Relaxed structures from a DFT study of these cases:
- the sublimation MoOF4(s) → MoOF4(g); chain structure, 8 formula units per primitive cell
- the sublimation 2 MoOF4(s) → Mo2F8O2(g); chain structure, 8 formula units per primitive cell
- gaseous MoOF4 in the saturated vapor over solid MoOF4; chain structure, 8 formula units per primitive cell
- gaseous Mo2F8O2 in the saturated vapor over solid MoOF4; chain structure, 8 formula units per primitive cell
- gaseous Mo2F8O2, the dimer of MoOF4; 8 formula units per primitive cell

They can include metastable forms, forms that only their symmetry keeps from distorting, and reference structures, such as a clean host or a free molecule. Many lattices were held, and may come from another functional.

The crystal (MoOF4), relaxed in rev-vdW-DF2 with the lattice free:
{"group": "P2_1/c", "cell": {"a": 5.476, "b": 17.022, "c": 7.854, "beta": 91.52}, "sites": [["F", "4e", 0.002, 0.1596, 0.3203], ["F", "4e", 0.0828, 0.5832, 0.4737], ["F", "4e", 0.1887, 0.2135, 0.0308], ["F", "4e", 0.2409, 0.0262, 0.2479], ["F", "4e", 0.2441, 0.5403, 0.088], ["F", "4e", 0.3063, 0.7495, 0.539], ["F", "4e", 0.4452, 0.1293, 0.5773], ["F", "4e", 0.4997, 0.1501, 0.2376], ["Mo", "4e", 0.232, 0.1097, 0.0959], ["Mo", "4e", 0.2501, 0.6435, 0.0126], ["O", "4e", 0.0745, 0.6405, 0.8365], ["O", "4e", 0.3895, 0.0742, 0.9346]]}

A free molecule (4 F, 1 Mo and 1 O atoms), relaxed in rev-vdW-DF2:
6
pbc="F F F"
O -1.445 -0.871 -0.303
F 0.875 -1.024 1.265
F -0.132 1.471 -1.109
F -0.452 1.135 1.385
F 1.195 -0.688 -1.23
Mo -0.039 -0.024 -0.008

A free molecule (8 F, 2 Mo and 2 O atoms), relaxed in rev-vdW-DF2:
12
pbc="F F F"
O -2.635 -1.132 1.529
O 2.635 1.132 -1.529
F -1.46 -2.684 -0.433
F 0.014 -1.777 1.517
F -2.108 -0.219 -0.985
F 1.46 2.684 0.433
F 2.108 0.219 0.985
F 0.584 -0.657 -0.904
F -0.014 1.777 -1.517
F -0.584 0.657 0.904
Mo -1.349 -1.08 0.471
Mo 1.349 1.08 -0.471
